Relaxed point defects in SrZnPF (P4/nmm)

Each is one defect in a periodic cell, named by the atoms that it adds and removes. Nearby atoms may have rearranged, and its site needn't be the most stable one. Unless it was free, the lattice is the bulk crystal's, which may come from another functional.

F in place of one Zn atom (F17P16Sr16Zn15, charge -1), loosely relaxed in r2SCAN:
64
Lattice="-8.0257 -8.0257 0 8.0257 -8.0257 0 0 -8.0257 9.0146" pbc="T T T"
Zn -6.844 -8.899 0.02
Zn -3.184 -8.897 0.021
P -0.981 -13.042 1.412
P 3.012 -12.601 1.395
P 3.011 -9.209 1.355
P -1.003 -9.037 1.412
P 7.026 -9.038 1.416
P 3.011 -5.187 1.413
P -1.022 -5.016 1.411
P -5.015 -9.297 1.497
F 3.012 -14.466 1.762
Sr -2.992 -15.08 3.038
Sr 1.001 -15.114 3.016
Sr -3 -7.087 3.012
Sr 0.992 -7.056 3.039
Sr -7.012 -11.086 3.062
Sr -3.014 -11.083 3.059
Sr 0.978 -11.016 3.116
Sr 5.05 -11.019 3.115
F 1.02 -13.076 4.449
F 5.004 -13.078 4.448
F -0.993 -19.069 4.514
F 0.985 -17.076 4.471
F -3.021 -17.04 4.519
F -0.996 -15.066 4.462
F 3.014 -15.056 4.478
F -3.009 -13.092 4.482
F -5.012 -11.102 4.519
F -1.01 -11.046 4.509
F 3.014 -11.004 4.549
F -2.987 -9.049 4.47
F 1.02 -9.015 4.521
F 3.013 -7.067 4.454
F -1.004 -7.042 4.462
F 1.004 -5.067 4.483
Sr 3.012 -17.053 5.845
Sr -1.022 -17.034 5.942
Sr -5.015 -13.121 5.941
Sr -0.994 -13.076 5.914
Sr 7.014 -13.076 5.916
Sr 3.012 -13.045 5.914
Sr -0.983 -9.011 5.94
Sr 3.013 -8.994 6.013
P 0.954 -19.03 7.451
P 1.03 -15.063 7.528
P 5.001 -15.063 7.528
P -2.951 -11.002 7.45
P -3.011 -19.067 7.559
P -7.034 -14.999 7.589
P -2.992 -14.996 7.589
P 1.011 -11.04 7.558
Zn 3.015 -18.906 8.618
Zn 1.082 -21.03 8.948
Zn 3.015 -15.119 8.932
Zn -1.024 -15.043 8.946
Zn -3.083 -13.002 8.946
Zn -1.03 -19.049 8.996
Zn 0.952 -17.056 8.973
Zn 5.072 -17.054 8.973
Zn 7.052 -15.045 8.951
Zn 0.992 -13.07 8.992
Zn 5.031 -13.07 8.992
Zn 3.014 -11.139 9.014
Zn -0.968 -11.02 8.995

F in place of one Zn atom (F17P16Sr16Zn15, charge -3), relaxed in r2SCAN:
64
Lattice="-8.0257 -8.0257 0 8.0257 -8.0257 0 0 -8.0257 9.0146" pbc="T T T"
P 3.009 -12.612 1.311
P -5.017 -9.441 1.325
P -0.996 -13.039 1.392
P -1.007 -9.025 1.393
P 7.029 -9.027 1.392
P 3.01 -8.912 1.412
P 3.009 -5.122 1.42
P -1.009 -5.017 1.392
F -5.003 -7.001 2.165
Sr -3.014 -15.048 3.031
Sr -6.995 -11.056 3.013
Sr -3.031 -11.052 3.014
Sr 1.033 -11.013 3.012
Sr 4.994 -11.017 3.011
Sr 1.021 -7.021 3.032
Sr 0.987 -15.052 3.067
Sr -2.973 -7.027 3.068
F -0.999 -11.035 4.442
F 7.024 -11.034 4.442
F 0.999 -17.071 4.464
F -1.033 -15.047 4.489
F -3.027 -13.047 4.481
F 1.001 -13.026 4.46
F 5.025 -13.027 4.463
F -5.012 -11.08 4.51
F 3.015 -10.99 4.51
F -3 -9.044 4.465
F 1.027 -9.022 4.483
F 4.998 -9.022 4.481
F -0.959 -7.021 4.492
F 3.015 -7.021 4.495
F 1.026 -5.02 4.483
F 3.011 -15.05 4.715
Sr -1.015 -17.056 5.919
Sr 3.012 -17.085 5.926
Sr -1.014 -13.038 5.918
Sr 3.012 -13.011 5.924
Sr 7.036 -13.038 5.924
Sr -0.988 -9.029 5.924
Sr -5.014 -13.069 6.001
Sr 3.012 -8.998 5.999
P -2.98 -19.101 7.495
P 0.974 -19.014 7.487
P -7.066 -15.049 7.511
P -2.959 -15.049 7.509
P 1.019 -15.044 7.52
P 5.007 -15.043 7.522
P 0.979 -11.078 7.493
P -2.973 -10.987 7.485
Zn 3.015 -18.857 8.902
Zn -1.023 -15.048 8.927
Zn 7.049 -15.044 8.929
Zn 3.011 -11.226 8.919
Zn 1.169 -21.174 8.984
Zn -1 -19.056 8.956
Zn 0.987 -17.026 8.984
Zn 5.035 -17.026 8.985
Zn -6.857 -16.943 8.99
Zn -3.181 -16.938 8.992
Zn 3.013 -15.04 8.967
Zn -3.181 -13.157 8.988
Zn 0.987 -13.065 8.99
Zn 5.032 -13.061 8.991
Zn -1.002 -11.033 8.955

F in place of one Zn atom (F17P16Sr16Zn15, charge -2, atomic moments summing to 0.6 μB), relaxed in r2SCAN:
64
Lattice="-8.0257 -8.0257 0 8.0257 -8.0257 0 0 -8.0257 9.0146" pbc="T T T"
P -0.997 -13.041 1.408
P 3.012 -12.609 1.378
P -5.014 -9.45 1.382
P -1.006 -9.026 1.405
P 7.031 -9.026 1.408
P 3.01 -8.94 1.397
P 3.01 -5.106 1.394
P -1.005 -5.016 1.405
F -5.017 -7.009 1.888
Sr -2.997 -15.047 3.039
Sr 1.012 -15.048 3.035
Sr -7.016 -11.066 3.05
Sr 5.019 -11.004 3.049
Sr -3.014 -7.023 3.028
Sr 0.997 -7.021 3.039
Sr -3.009 -11.063 3.05
Sr 1.009 -11.001 3.051
F 1.003 -17.061 4.459
F -1.011 -15.046 4.477
F -3.022 -13.059 4.494
F 1.004 -13.032 4.458
F 5.02 -13.034 4.457
F -5.012 -11.087 4.519
F -1 -11.034 4.478
F 3.015 -10.981 4.518
F 7.025 -11.032 4.479
F -3.005 -9.033 4.46
F 1.02 -9.007 4.494
F 5.004 -9.007 4.493
F -0.991 -7.02 4.475
F 3.013 -7.021 4.477
F 1.019 -5.034 4.494
F 3.013 -15.047 4.581
Sr 3.012 -17.07 5.899
Sr -1.01 -17.039 5.922
Sr -1.008 -13.053 5.921
Sr 7.029 -13.053 5.922
Sr 3.012 -13.023 5.899
Sr -0.994 -9.013 5.922
Sr -5.015 -13.083 5.994
Sr 3.012 -8.984 5.994
P -2.978 -19.092 7.507
P 0.982 -19.027 7.506
P 1.02 -15.047 7.51
P 5.007 -15.048 7.514
P 0.982 -11.065 7.506
P -2.977 -10.999 7.506
P -7.045 -15.045 7.561
P -2.98 -15.045 7.561
Zn 3.016 -18.868 8.865
Zn -1.027 -15.045 8.943
Zn 3.012 -15.049 8.926
Zn 7.055 -15.045 8.946
Zn 3.014 -11.216 8.87
Zn 1.157 -21.138 9.005
Zn -0.998 -19.061 8.989
Zn -6.867 -16.977 9.005
Zn -3.162 -16.976 9.004
Zn 0.974 -17.025 8.983
Zn 5.05 -17.025 8.987
Zn -3.16 -13.113 9.005
Zn 0.976 -13.068 8.981
Zn 5.047 -13.068 8.982
Zn -0.997 -11.033 8.989

P in place of one F atom (F15P17Sr16Zn16, charge -2), loosely relaxed in r2SCAN:
64
Lattice="-8.0257 -8.0257 0 8.0257 -8.0257 0 0 -8.0257 9.0146" pbc="T T T"
Zn 1.008 -13.031 0.017
Zn -7.017 -9.033 0.018
Zn -3.017 -9.029 0.018
Zn -0.97 -7.021 0.018
Zn -3.018 -5.012 0.019
Zn -5.013 -7.021 0.054
P -1.026 -13.013 1.444
P 3.007 -13.001 1.435
P -5.018 -9.064 1.436
P 6.999 -9.055 1.444
P -0.989 -9.048 1.446
P 3.007 -9.023 1.415
P -0.989 -4.994 1.446
P 3.007 -5.017 1.415
Sr -3.031 -15.047 3.043
Sr 0.834 -15.045 3.046
Sr -2.832 -7.02 3.031
Sr 1.028 -7.02 3.044
Sr -7.027 -11.045 3.061
Sr -3.001 -11.042 3.063
Sr 1 -11.024 3.062
Sr 5.025 -11.026 3.063
F -1.001 -19.058 4.504
F 0.84 -17.211 4.503
F -1.1 -15.046 4.542
P 3.02 -15.044 4.491
F -7.002 -13.057 4.504
F -3.027 -13.058 4.507
F 0.84 -12.882 4.505
F 5.188 -12.883 4.507
F -5.014 -11.126 4.466
F -1 -11.034 4.503
F 3.013 -10.943 4.467
F -2.843 -9.188 4.513
F 1.025 -9.01 4.503
F 4.998 -9.009 4.505
F -0.902 -7.022 4.543
F 3.012 -7.02 4.502
Sr -1.017 -17.058 5.949
Sr -1.017 -13.033 5.949
Sr 7.038 -13.034 5.949
Sr -0.987 -9.033 5.948
Sr 3.019 -17.212 5.963
Sr -5.015 -13.061 5.962
Sr 3.017 -12.88 5.968
Sr 3.011 -9.006 5.962
P 0.981 -19.075 7.556
P -2.983 -19.042 7.563
P -7.008 -15.045 7.594
P -3.013 -15.046 7.597
P 0.972 -15.047 7.574
P 5.061 -15.048 7.581
P -2.984 -11.051 7.563
P 0.981 -11.017 7.558
Zn 3.014 -15.045 8.941
Zn -0.997 -19.057 9.009
Zn 3.008 -19.089 8.981
Zn -5.016 -19.026 8.982
Zn 5.014 -17.052 9.006
Zn 1 -17.046 9.008
Zn 7.008 -15.047 9.011
Zn 1 -13.049 9.008
Zn 5.015 -13.044 9.006
Zn -0.997 -11.038 9.008

P in place of one F atom (F15P17Sr16Zn16, charge -1, atomic moments summing to 0.5 μB), loosely relaxed in r2SCAN:
64
Lattice="-8.0257 -8.0257 0 8.0257 -8.0257 0 0 -8.0257 9.0146" pbc="T T T"
Zn 1.014 -13.027 0.02
Zn -7.01 -9.037 0.023
Zn -3.021 -9.036 0.017
Zn -3.022 -5.004 0.02
Zn -5.015 -7.021 0.08
P -1.038 -13.012 1.426
P 6.99 -9.054 1.429
P -0.972 -9.049 1.422
P 3.009 -9.027 1.431
P -0.974 -4.993 1.426
P 3.008 -5.015 1.432
P 3.009 -13 1.458
P -5.015 -9.066 1.46
Sr -2.707 -7.027 2.944
Sr 0.698 -15.04 2.961
Sr -3.054 -15.047 3.055
Sr -7.021 -11.031 3.081
Sr -3.006 -11.033 3.081
Sr 1.003 -11.034 3.079
Sr 5.018 -11.037 3.082
Sr 1.051 -7.02 3.055
P 3.022 -15.045 4.321
F -1 -19.06 4.507
F 0.891 -17.148 4.511
F -5.014 -15.046 4.52
F -7 -13.049 4.504
F -3.032 -13.049 4.508
F 0.881 -12.936 4.514
F 5.125 -12.938 4.52
F -5.015 -11.076 4.502
F -1 -11.033 4.507
F 3.009 -10.992 4.502
F -2.894 -9.138 4.522
F 1.027 -9.018 4.504
F 4.995 -9.019 4.507
F -0.89 -7.022 4.543
F -1.119 -15.046 4.551
Sr -1.016 -17.062 5.946
Sr -1.02 -13.029 5.949
Sr 7.036 -13.033 5.944
Sr -0.986 -9.035 5.946
Sr 3.023 -17.167 6.013
Sr -5.017 -13.045 5.964
Sr 3.01 -12.926 6.015
Sr 3.01 -9.021 5.964
P 0.997 -19.069 7.554
P -2.993 -19.049 7.555
P -7.005 -15.046 7.605
P -3.022 -15.046 7.606
P 0.998 -15.047 7.567
P 5.037 -15.047 7.576
P -2.991 -11.044 7.556
P 0.997 -11.023 7.559
Zn -0.996 -19.056 8.987
Zn 3.014 -19.084 9.001
Zn -5.011 -19.033 9.006
Zn 1.015 -17.053 9.006
Zn 5.008 -17.058 9.009
Zn -0.965 -15.045 8.985
Zn 3.016 -15.047 8.982
Zn 6.999 -15.047 8.985
Zn 1.014 -13.042 9.009
Zn 5.005 -13.037 9.008
Zn -0.995 -11.037 8.991

P in place of one Sr atom (F16P17Sr15Zn16, charge +1), loosely relaxed in r2SCAN:
64
Lattice="-8.0257 -8.0257 0 8.0257 -8.0257 0 0 -8.0257 9.0146" pbc="T T T"
Zn -5.017 -11.027 0.011
Zn -0.931 -11.017 0
Zn 2.941 -11.023 0.003
Zn -0.981 -7.081 0.036
Zn 2.991 -7.081 0.035
Zn 1.002 -5.015 0.004
Zn -0.998 -3.003 0.01
Zn -7.023 -9.06 0.137
Zn -2.994 -9.09 0.066
Zn 5 -9.092 0.068
Zn 1.002 -9.026 0.055
P -0.782 -13.089 1.48
P 2.787 -13.095 1.482
P -4.984 -9.072 1.469
P -0.993 -9.08 1.491
P 2.997 -9.082 1.49
P 6.99 -9.075 1.473
P -1.036 -5.047 1.472
P 3.038 -5.047 1.472
P 0.999 -14.046 2.18
Sr -2.941 -15.09 3.108
Sr -3.039 -11.019 3.094
Sr 5.05 -11.019 3.094
Sr -7.021 -10.947 3.116
Sr -3.077 -7.061 3.112
Sr 1.004 -7.007 3.109
Sr 1.006 -10.924 3.18
F -7.021 -13.032 4.505
F -2.995 -13.029 4.461
F 5.002 -13.027 4.466
F 7.005 -11.05 4.508
F -4.996 -11.048 4.507
F -1.041 -11.015 4.507
F 3.051 -11.012 4.509
F -3.004 -9.057 4.535
F 5.01 -9.058 4.535
F -1.029 -7.043 4.503
F 3.037 -7.043 4.5
F 1.003 -17.179 4.632
F -1.137 -15.029 4.624
F 3.142 -15.025 4.629
F 1.008 -12.849 4.613
F 1.002 -8.98 4.581
Sr -0.965 -17.016 5.882
Sr 2.971 -17.015 5.882
Sr -4.985 -13.051 5.875
Sr -0.971 -13.061 5.89
Sr 2.977 -13.057 5.898
Sr 6.992 -13.052 5.877
Sr -1.024 -9.04 5.949
Sr 3.03 -9.037 5.949
P 1.008 -19.033 7.522
P -7.02 -15.088 7.54
P -2.931 -19.121 7.617
P -3.041 -15.076 7.628
P 1.005 -15.055 7.622
P 5.054 -15.077 7.634
P -3.083 -11.098 7.616
P 1.005 -11.014 7.606
Zn 1.004 -21.06 8.67
Zn -2.815 -13.081 8.885
Zn 4.818 -13.079 8.887
Zn -5.038 -15.199 8.991
Zn 7.055 -15.201 8.999

P in place of one Sr atom (F16P17Sr15Zn16, charge -1), relaxed in r2SCAN:
64
Lattice="-8.0257 -8.0257 0 8.0257 -8.0257 0 0 -8.0257 9.0146" pbc="T T T"
Zn -1.023 -11.028 0.012
Zn 3.045 -11.027 0.01
Zn 1.008 -9.023 0.004
Zn -0.996 -6.986 0.022
Zn 3.038 -6.983 0.018
Zn -2.996 -4.965 0.026
Zn 2.965 -3.001 0.018
Zn -0.895 -14.962 0.054
Zn -3.01 -12.981 0.051
Zn 1.015 -13.032 0.108
Zn 1.007 -5.013 0.072
P 3.047 -13.027 1.443
P -5.137 -9.002 1.442
P -1.077 -9.009 1.448
P 3.052 -9.007 1.445
P -1.033 -12.996 1.469
P 7.001 -9.158 1.501
P -1.005 -5.018 1.477
P 3.006 -4.985 1.486
P 0.878 -16.07 2.077
Sr -2.924 -15.035 3.103
Sr 1.012 -11.128 3.083
Sr -3.005 -11.029 3.073
Sr 5.002 -11.049 3.098
Sr -3.108 -6.993 3.108
Sr 1 -7.004 3.083
Sr -7.038 -10.967 3.173
F -4.999 -15.02 4.48
F -7.027 -13.03 4.531
F -3.013 -13.008 4.499
F 5.021 -13.016 4.535
F -4.965 -11.029 4.511
F -1.015 -11.004 4.484
F 3.018 -11.011 4.509
F 6.969 -11.047 4.548
F -3.002 -9.031 4.489
F 1.001 -9.03 4.473
F 4.998 -9.037 4.507
F -1.023 -6.996 4.488
F -1.128 -15.06 4.63
F 1.014 -12.89 4.641
F 3.149 -15.054 4.666
F 1.015 -17.318 4.855
Sr -1.004 -17.016 5.94
Sr -0.969 -13.059 5.88
Sr 2.979 -13.06 5.918
Sr -5.002 -13.006 5.923
Sr -1.013 -9.007 5.891
Sr 3.013 -9.002 5.894
Sr 3.023 -17.02 5.963
Sr 7.018 -13.019 5.952
P -6.997 -14.986 7.485
P -2.999 -14.971 7.546
P 0.999 -19.073 7.632
P -3.074 -18.994 7.588
P 1.016 -15.018 7.628
P 5.072 -14.97 7.605
P -2.973 -10.981 7.559
P 0.991 -11.019 7.567
Zn 1.012 -8.96 8.755
Zn -2.961 -16.968 8.883
Zn 5.05 -16.978 8.944
Zn -4.997 -14.986 8.979
Zn -0.981 -11.071 8.995

P in place of one Sr atom (F16P17Sr15Zn16, charge -3), relaxed in r2SCAN:
64
Lattice="-8.0257 -8.0257 0 8.0257 -8.0257 0 0 -8.0257 9.0146" pbc="T T T"
Zn 0.777 -13.237 0.003
Zn -1.082 -11.071 0.002
Zn -3.066 -9.094 0.017
Zn 5 -9.048 0.022
Zn 6.936 -7.078 0.043
Zn 0.997 -5.044 0.05
Zn -1.027 -3.011 0.011
Zn 0.977 -9.064 0.08
Zn -1.048 -7.028 0.059
Zn 2.975 -7.023 0.059
Zn 0.937 -1.083 0.052
P -1.245 -13.037 1.405
P -5.039 -9.26 1.406
P -1.053 -9.056 1.464
P 6.975 -9.063 1.477
P 3.008 -8.957 1.474
P 2.964 -5.06 1.482
P -0.927 -5.008 1.476
P 3.512 -12.504 1.575
P 2.044 -14.042 1.792
Sr 1.044 -11.232 3.022
Sr -3.057 -11.076 3.042
Sr -3.22 -6.973 3.021
Sr -2.953 -15.035 3.11
Sr -7.017 -10.972 3.115
Sr 0.974 -7.04 3.068
Sr 5.131 -10.916 3.269
F -1.042 -11.071 4.436
F -3.057 -9.059 4.438
F 0.976 -9.099 4.442
F -1.078 -7.038 4.441
F -3.075 -13.038 4.548
F -5.023 -11.09 4.546
F 2.976 -7.031 4.532
F 0.985 -5.041 4.537
F -0.94 -19.078 4.644
F -3.04 -16.984 4.646
F 5.042 -13.022 4.565
F 3.023 -11.001 4.568
F 0.996 -17.216 4.702
F 3.178 -15.057 4.742
F -1.174 -15.047 4.698
F 0.989 -12.873 4.73
Sr -1.058 -9.068 5.846
Sr 2.99 -17.055 5.946
Sr -1.01 -13.05 5.936
Sr -0.967 -17.009 6.008
Sr -5.053 -13.066 6.011
Sr 2.98 -13.061 5.958
Sr 6.995 -13.111 5.981
Sr 2.925 -9.044 5.977
P -3.027 -19.062 7.491
P -7.183 -15.2 7.468
P -2.966 -10.984 7.476
P 0.946 -15.1 7.624
P 4.963 -15.071 7.582
P 0.971 -11.083 7.578
P 1.018 -19.191 7.698
P -3.147 -15.014 7.703
Zn 3.048 -18.947 8.967
Zn -5.202 -15.271 8.992
Zn -2.911 -12.977 8.982
Zn 4.901 -13.048 8.996
Zn 2.995 -11.15 9.003

P in place of one Sr atom (F16P17Sr15Zn16, charge -2, atomic moments summing to 0.6 μB), loosely relaxed in r2SCAN:
64
Lattice="-8.0257 -8.0257 0 8.0257 -8.0257 0 0 -8.0257 9.0146" pbc="T T T"
Zn -1.059 -11.069 0.014
Zn -3.059 -9.082 0.03
Zn 5 -9.053 0.024
Zn 6.942 -7.093 0.03
Zn 0.983 -5.038 0.048
Zn -1.039 -3.015 0.009
Zn 0.974 -9.072 0.09
Zn -1.066 -7.032 0.064
Zn 2.981 -7.035 0.052
Zn 0.929 -1.085 0.05
P -1.154 -13.051 1.414
P -5.041 -9.187 1.416
P -1.049 -9.055 1.475
P 6.975 -9.064 1.472
P 3.007 -8.997 1.475
P -0.982 -5.006 1.477
P 2.98 -5.049 1.478
P 3.427 -12.582 1.648
P 1.978 -14.087 1.824
Sr -2.934 -15.047 3.119
Sr 1.026 -11.165 3.085
Sr -3.051 -11.066 3.053
Sr -7.023 -10.952 3.122
Sr -3.157 -6.997 3.079
Sr 0.98 -7.036 3.082
Sr 5.115 -10.921 3.269
F -1.046 -11.066 4.448
F -1.066 -7.037 4.45
F -3.056 -13.037 4.524
F -5.018 -11.075 4.525
F -3.051 -9.063 4.451
F 0.977 -9.08 4.457
F 2.988 -7.035 4.51
F 0.981 -5.029 4.514
F -0.952 -19.07 4.633
F -3.032 -16.994 4.64
F 5.043 -13.018 4.57
F 3.026 -10.996 4.581
F 0.988 -17.212 4.706
F -1.17 -15.053 4.704
F 3.174 -15.048 4.723
F 0.995 -12.866 4.725
Sr -1.057 -9.071 5.85
Sr 2.983 -17.046 5.927
Sr -5.045 -13.062 5.948
Sr -1.004 -13.058 5.925
Sr -0.971 -17.012 6.005
Sr 2.982 -13.061 5.951
Sr 7 -13.096 5.96
Sr 2.941 -9.037 5.964
P -7.188 -15.198 7.442
P -3.016 -19.061 7.522
P -2.984 -11.005 7.488
P 0.942 -15.101 7.647
P 4.964 -15.07 7.587
P 0.976 -11.083 7.591
P 1.031 -19.195 7.682
P -3.161 -15.008 7.689
Zn 0.807 -21.27 8.932
Zn -5.231 -15.259 8.936
Zn 3.06 -18.988 8.964
Zn 4.937 -13.051 8.993
Zn -2.971 -12.979 8.979
Zn 2.998 -11.117 9.005

P in place of one Zn atom (F16P17Sr16Zn15, charge +3), relaxed in r2SCAN:
64
Lattice="-8.0257 -8.0257 0 8.0257 -8.0257 0 0 -8.0257 9.0146" pbc="T T T"
Zn -3.002 -13.039 0.006
Zn 0.889 -12.923 0.008
Zn -2.897 -9.144 0.006
Zn 0.997 -9.03 0.004
Zn 5.023 -9.029 0.006
Zn 0.997 -5.012 0.005
Zn -2.892 -4.894 0.009
Zn 0.895 -1.115 0.004
Zn -1.013 -15.043 0.103
Zn -0.986 -7.018 0.104
P 3.011 -13.27 1.276
P -5.014 -8.796 1.279
P 3.01 -9.096 1.422
P 3.011 -4.946 1.424
P -1.005 -13.032 1.474
P -1.001 -9.033 1.471
P 7.023 -9.031 1.469
P -0.998 -5.004 1.474
Sr -3.023 -15.047 3.085
Sr -7.045 -11.047 3.091
Sr -2.979 -11.05 3.092
Sr 0.983 -11.019 3.089
Sr 5.045 -11.016 3.09
Sr 1.024 -7.021 3.087
Sr 0.953 -15.046 3.153
Sr -2.952 -7.021 3.152
F 3.013 -11.081 4.442
F -5.012 -10.985 4.442
F -0.999 -19.059 4.504
F 1.009 -17.063 4.498
F -2.996 -17.049 4.513
F -5.012 -15.045 4.508
F 3.013 -15.046 4.497
F -2.996 -13.043 4.512
F 1.009 -13.029 4.498
F 5.016 -13.029 4.5
F -0.998 -11.034 4.505
F -3.01 -9.037 4.5
F 0.995 -9.024 4.51
F 0.994 -5.016 4.51
F -1.048 -15.046 4.567
F -0.954 -7.02 4.568
Sr -0.983 -17.077 5.919
Sr 3.011 -17.035 5.919
Sr 3.011 -13.058 5.919
Sr -5.015 -12.987 5.857
Sr -0.983 -13.015 5.92
Sr 7.011 -13.015 5.92
Sr -1.015 -9.052 5.918
Sr 3.011 -9.078 5.857
P -2.99 -19.058 7.536
P 0.989 -19.059 7.538
P -2.989 -11.034 7.537
P 0.992 -11.033 7.538
P 0.938 -15.047 7.583
P 5.087 -15.047 7.582
P -6.786 -15.042 7.72
P -3.238 -15.043 7.726
Zn 3.013 -19.023 8.863
Zn 3.015 -11.078 8.862
Zn -1.001 -19.059 9.011
P -5.012 -15.047 9.006
Zn 3.012 -15.048 9.009
Zn -0.998 -11.033 9.01

P in place of one Zn atom (F16P17Sr16Zn15, charge +1), relaxed in r2SCAN:
64
Lattice="-8.0257 -8.0257 0 8.0257 -8.0257 0 0 -8.0257 9.0146" pbc="T T T"
Zn -0.984 -15.047 0.049
Zn 0.975 -12.926 0
Zn -2.981 -9.142 0.002
Zn 0.999 -9.014 0.002
Zn 5.024 -9.013 0.002
Zn 3.014 -7.019 0.018
Zn 1 -5.028 -0.001
Zn 5.022 -5.028 -0.001
Zn -2.975 -4.898 0
Zn 0.979 -1.112 0
P -5.011 -7.015 0.056
Zn -1.01 -7.022 0.054
P -0.999 -13.034 1.446
P 3.012 -12.952 1.352
P -5.014 -9.115 1.355
P -1.005 -9.035 1.449
P 3.011 -8.992 1.442
P 7.029 -9.032 1.447
P -1.004 -5.008 1.448
P 3.011 -5.049 1.442
Sr -3.023 -15.046 3.083
Sr 0.985 -15.045 3.078
Sr -7.021 -11.051 3.072
Sr -3.005 -11.051 3.071
Sr 1.005 -11.018 3.07
Sr 5.022 -11.017 3.07
Sr -2.983 -7.019 3.076
Sr 1.021 -7.019 3.084
F -3.006 -17.047 4.522
F 1.006 -17.049 4.483
F -5.013 -15.047 4.532
F -1.017 -15.046 4.521
F 3.014 -15.045 4.461
F -7.025 -13.045 4.523
F -3.005 -13.045 4.523
F 1.007 -13.041 4.484
F 5.016 -13.041 4.484
F 3.013 -11.052 4.481
F -5.012 -11.014 4.482
F -0.999 -11.034 4.494
F 7.026 -11.032 4.494
F -3.009 -9.024 4.484
F 1.001 -9.022 4.522
F -0.987 -7.02 4.523
Sr -0.991 -17.067 5.921
Sr 3.011 -17.035 5.918
Sr 3.01 -13.055 5.919
Sr -5.016 -13.002 5.918
Sr -0.99 -13.025 5.921
Sr 7.01 -13.024 5.921
Sr 3.01 -9.064 5.918
Sr -1.015 -9.041 5.922
P -3.002 -19.088 7.541
P 1.006 -19.029 7.542
P 1.005 -11.062 7.542
P -3.001 -11.003 7.54
P 0.958 -15.047 7.563
P 5.069 -15.047 7.563
P -6.858 -15.045 7.686
P -3.165 -15.046 7.692
Zn -0.999 -19.06 8.99
Zn 3.016 -18.965 8.996
Zn 3.015 -11.128 8.997
Zn -0.996 -11.032 8.99

Sr in place of one F atom (F15P16Sr17Zn16, charge +3), loosely relaxed in r2SCAN:
64
Lattice="-8.0257 -8.0257 0 8.0257 -8.0257 0 0 -8.0257 9.0146" pbc="T T T"
Zn 0.959 -13.075 0.025
Zn -1.016 -11.034 0.002
Zn 1.019 -9.054 0.015
Zn 4.965 -9.061 0.013
Zn -7.063 -8.996 0.032
Zn -3.004 -8.995 0.03
Zn 2.999 -7.022 0.015
Zn -3.006 -5.05 0.035
Zn 1.019 -4.991 0.013
Zn 4.967 -4.986 0.005
Zn -1.016 -3.008 0.004
Zn 2.993 -11.142 0.114
Zn -5.029 -10.926 0.11
P -1.097 -13.026 1.411
P -0.945 -9.051 1.417
P 2.992 -9.054 1.446
P 6.93 -9.046 1.415
P -0.943 -4.994 1.415
P 2.994 -4.988 1.444
P 2.989 -13.136 1.539
P -5.033 -8.935 1.541
Sr 0.585 -15.05 2.679
Sr -2.606 -7.027 2.654
Sr -3.084 -15.05 3.089
Sr 1.016 -11.057 3.123
Sr 4.974 -11.055 3.125
Sr -7.01 -11.012 3.123
Sr -3.05 -11.013 3.126
Sr 1.049 -7.024 3.087
F 1.276 -16.767 4.522
F -1.027 -15.049 4.464
Sr 3.019 -15.046 4.531
F 1.274 -13.328 4.52
F 4.727 -13.314 4.509
F -3.021 -13.037 4.519
F -1.016 -11.038 4.518
F 7.01 -11.032 4.517
F 0.981 -9.034 4.518
F 5.005 -9.034 4.521
F -3.302 -8.757 4.515
F -1.013 -7.023 4.457
F 2.994 -7.023 4.516
F 0.981 -5.011 4.517
F -5.032 -11.044 4.573
F 2.994 -11.027 4.573
Sr -1 -17.026 5.913
Sr -5.034 -13.105 5.948
Sr -1.001 -13.071 5.913
Sr 6.984 -13.068 5.907
Sr -1.042 -9.003 5.909
Sr 2.992 -8.966 5.948
Sr 2.99 -17.469 6.37
Sr 2.992 -12.635 6.363
P 4.901 -15.051 7.486
P 1.086 -15.049 7.494
P 0.971 -19.133 7.62
P -3.005 -18.981 7.621
P -7.069 -15.05 7.587
P -2.993 -15.047 7.591
P -3.006 -11.116 7.624
P 0.97 -10.96 7.623
Zn -0.914 -15.05 8.907
Zn 6.903 -15.051 8.898
Zn -5.034 -15.049 9

Sr in place of one P atom (F16P15Sr17Zn16, charge +1), loosely relaxed in r2SCAN:
64
Lattice="-8.0257 -8.0257 0 8.0257 -8.0257 0 0 -8.0257 9.0146" pbc="T T T"
Zn 1.001 -13.021 0.017
Zn 1.004 -8.916 0.01
Zn 1.004 -5.126 0.008
Zn 1.001 -1.023 0.016
Zn -5.051 -11.05 0.06
Zn -0.965 -11.017 0.061
Zn 2.974 -11.018 0.062
Zn -2.993 -8.953 0.054
Zn 4.996 -8.953 0.058
Zn -2.993 -5.093 0.051
Zn 4.991 -5.092 0.056
Zn -0.968 -3.026 0.061
P -0.997 -9 1.441
P 3.002 -9.008 1.449
P -0.997 -5.042 1.441
P -0.988 -13.055 1.467
P 2.989 -13.056 1.467
P -5.038 -9.015 1.469
P 7.042 -9.015 1.471
P 2.999 -5.035 1.45
Sr 1.008 -15.047 2.876
Sr -3.006 -11.036 2.986
Sr 5.019 -11.036 2.986
Sr 1.003 -7.024 3.026
Sr -3.038 -15.049 3.072
Sr -7.021 -11.03 3.111
Sr 1.005 -11.043 3.111
Sr -2.975 -7.023 3.077
F -3.071 -13.025 4.462
F 5.081 -13.024 4.464
F -4.992 -11.057 4.485
F 7.003 -11.057 4.487
F -1.022 -11.014 4.486
F 3.034 -11.014 4.485
F -2.944 -9.048 4.464
F 1.001 -9.032 4.502
F 4.954 -9.048 4.463
F -0.982 -7.023 4.504
F 2.989 -7.024 4.497
F 1.001 -5.015 4.502
F 1.004 -16.967 4.742
F -0.954 -15.05 4.719
F 2.963 -15.05 4.71
F 1.004 -13.13 4.74
Sr -5.064 -13.081 5.941
Sr 7.07 -13.078 5.948
Sr -0.955 -8.993 5.948
Sr 2.961 -8.992 5.942
Sr -1.289 -17.26 6.01
Sr 3.294 -17.262 6.006
Sr -1.287 -12.838 6.007
Sr 3.291 -12.836 6.005
Sr 1.011 -15.047 6.168
P 1.005 -18.971 7.571
P -7.026 -15.048 7.582
P -3.104 -15.05 7.551
P 5.099 -15.049 7.553
P 1.003 -11.124 7.572
P -3.007 -19.063 7.684
P -3.01 -11.033 7.684
Zn -0.847 -15.044 8.711
Zn 2.853 -15.046 8.724
Zn -5.035 -15.049 8.974
Zn 7.036 -15.048 8.972
